Relaxed structures: Pm-3m PrHg(110) on Fm-3m Cu(111)

4 cells of PrHg(110) on 15 of Cu(111), with [001] along [10-1]; the film is strained by +1.0% and −1.0% in the plane and +0.4% along its normal. The learned potential PET-MAD placed the film on the substrate, for up to three pairs of terminations. DFT then relaxed up to 6 Å on each side of the interface, with the rest of the substrate held and the rest of the film rigid, and the same atoms of each slab alone.

The interface (90 Cu, 20 Hg and 20 Pr atoms), relaxed in r2SCAN+rVV10:
130
Lattice="-7.5718 0 0 3.7859 -10.929 0 0 0 38.4" pbc="T T F"
Cu -2.523 -10.205 7.265
Cu 0.001 -10.205 7.265
Cu 2.524 -10.205 7.265
Cu -3.785 -8.019 7.265
Cu -1.261 -8.019 7.265
Cu 1.262 -8.019 7.265
Cu -5.047 -5.834 7.265
Cu -2.523 -5.834 7.265
Cu 0.001 -5.834 7.265
Cu -3.785 -3.648 7.265
Cu -1.261 -3.648 7.265
Cu 1.262 -3.648 7.265
Cu -5.047 -1.462 7.265
Cu -2.523 -1.462 7.265
Cu 0.001 -1.462 7.265
Cu -3.786 -9.477 9.293
Cu -1.262 -9.477 9.293
Cu 1.262 -9.477 9.293
Cu -2.524 -7.291 9.293
Cu 0 -7.291 9.293
Cu 2.524 -7.291 9.293
Cu -3.786 -5.106 9.293
Cu -1.262 -5.106 9.293
Cu 1.262 -5.106 9.293
Cu -5.048 -2.92 9.293
Cu -2.524 -2.92 9.293
Cu 0 -2.92 9.293
Cu -6.31 -0.734 9.293
Cu -3.786 -0.734 9.293
Cu -1.262 -0.734 9.293
Cu -3.781 -10.927 11.325
Cu -1.257 -10.927 11.325
Cu 1.267 -10.927 11.325
Cu -2.519 -8.741 11.325
Cu 0.005 -8.741 11.325
Cu 2.529 -8.741 11.325
Cu -3.781 -6.555 11.325
Cu -1.257 -6.555 11.325
Cu 1.267 -6.555 11.325
Cu -5.043 -4.369 11.325
Cu -2.519 -4.369 11.325
Cu 0.005 -4.369 11.325
Cu -6.305 -2.184 11.325
Cu -3.781 -2.184 11.325
Cu -1.257 -2.184 11.325
Cu 2.525 -10.19 13.345
Cu -1.261 -3.653 13.345
Cu -2.509 -10.207 13.381
Cu -0.013 -10.205 13.387
Cu -3.783 -8.01 13.387
Cu -1.263 -8.023 13.401
Cu 1.257 -8.01 13.388
Cu -5.047 -5.836 13.388
Cu -2.522 -5.837 13.395
Cu 0 -5.838 13.395
Cu -6.298 -3.66 13.368
Cu -3.797 -3.659 13.371
Cu -5.048 -1.471 13.394
Cu -2.532 -1.457 13.368
Cu 0.008 -1.459 13.366
Cu -3.757 -9.496 15.391
Cu 1.253 -9.497 15.398
Cu -1.254 -5.101 15.43
Cu -2.536 -2.953 15.357
Cu 0.032 -2.955 15.353
Cu -1.256 -0.702 15.36
Cu -1.25 -9.5 15.501
Cu -5.042 -7.286 15.456
Cu -2.517 -7.306 15.463
Cu 0.009 -7.31 15.468
Cu -3.785 -5.127 15.466
Cu 1.277 -5.129 15.465
Cu -5.039 -2.958 15.464
Cu -6.286 -0.745 15.452
Cu -3.793 -0.746 15.46
Cu -1.248 -2.195 17.226
Cu 2.542 -8.822 17.361
Cu -2.545 -8.788 17.54
Cu -1.252 -6.534 17.468
Cu -2.502 -4.354 17.512
Cu 0 -4.348 17.508
Cu -6.339 -2.211 17.472
Cu -3.733 -2.22 17.483
Cu -2.488 -0.055 17.492
Cu -0.012 -0.052 17.485
Cu 0.048 -8.787 17.56
Cu -3.758 -6.598 17.572
Cu 1.255 -6.597 17.572
Cu -5.038 -4.414 17.612
Cu -5.037 -0.045 17.657
Hg 0.486 -10.569 19.947
Hg -3.251 -5.174 19.924
Hg 0.686 -5.181 19.919
Pr -1.283 -2.4 19.912
Hg -3.055 -10.571 19.957
Pr 2.497 -7.951 20.006
Pr -1.282 -7.817 20.05
Pr -5.069 -2.421 20.058
Pr 2.504 -10.633 22.617
Pr -1.281 -5.12 22.618
Pr -1.277 -10.605 22.693
Pr -5.072 -5.169 22.661
Hg -3.186 -7.882 22.802
Hg 0.62 -7.881 22.799
Hg -3.156 -2.419 22.777
Hg 0.591 -2.416 22.777
Hg -3.177 -10.621 25.408
Hg 0.609 -10.621 25.408
Pr -1.284 -7.889 25.408
Pr 2.502 -7.889 25.408
Hg -3.177 -5.157 25.408
Hg 0.609 -5.157 25.408
Pr -5.07 -2.425 25.408
Pr -1.284 -2.425 25.408
Pr -1.283 -10.624 28.148
Pr 2.503 -10.624 28.148
Pr -5.069 -5.16 28.148
Pr -1.283 -5.16 28.148
Hg -3.169 -7.886 28.346
Hg 0.617 -7.886 28.346
Hg -3.169 -2.421 28.346
Hg 0.617 -2.421 28.346
Hg -3.181 -10.637 30.893
Hg 0.604 -10.637 30.893
Hg -3.181 -5.173 30.893
Hg 0.604 -5.173 30.893
Pr -1.289 -7.905 31.041
Pr 2.497 -7.905 31.041
Pr -5.075 -2.441 31.041
Pr -1.289 -2.441 31.041

The strained slab of Pm-3m PrHg(110) alone (20 Hg and 20 Pr atoms), relaxed in r2SCAN+rVV10:
40
Lattice="-7.5718 0 0 3.7859 -10.929 0 0 0 25.6" pbc="T T F"
Pr -1.282 -7.907 7.439
Pr 2.504 -7.907 7.439
Pr -5.068 -2.443 7.439
Pr -1.282 -2.443 7.439
Hg -3.175 -10.639 7.471
Hg 0.611 -10.639 7.471
Hg -3.175 -5.174 7.471
Hg 0.611 -5.174 7.471
Hg -3.175 -7.905 10.004
Hg 0.611 -7.905 10.004
Hg -3.175 -2.44 10.004
Hg 0.611 -2.44 10.004
Pr -1.282 -10.637 10.105
Pr 2.504 -10.637 10.105
Pr -5.068 -5.173 10.105
Pr -1.282 -5.173 10.105
Hg -3.176 -10.635 12.79
Hg 0.61 -10.635 12.79
Pr -1.283 -7.903 12.79
Pr 2.503 -7.903 12.79
Hg -3.176 -5.171 12.79
Hg 0.61 -5.171 12.79
Pr -5.069 -2.438 12.79
Pr -1.283 -2.438 12.79
Pr -1.282 -10.638 15.53
Pr 2.504 -10.638 15.53
Pr -5.068 -5.174 15.53
Pr -1.282 -5.174 15.53
Hg -3.168 -7.9 15.729
Hg 0.617 -7.9 15.729
Hg -3.168 -2.436 15.729
Hg 0.618 -2.436 15.729
Hg -3.181 -10.652 18.276
Hg 0.605 -10.652 18.276
Hg -3.181 -5.187 18.276
Hg 0.605 -5.187 18.276
Pr -1.288 -7.92 18.423
Pr 2.498 -7.92 18.423
Pr -5.074 -2.455 18.423
Pr -1.288 -2.455 18.423
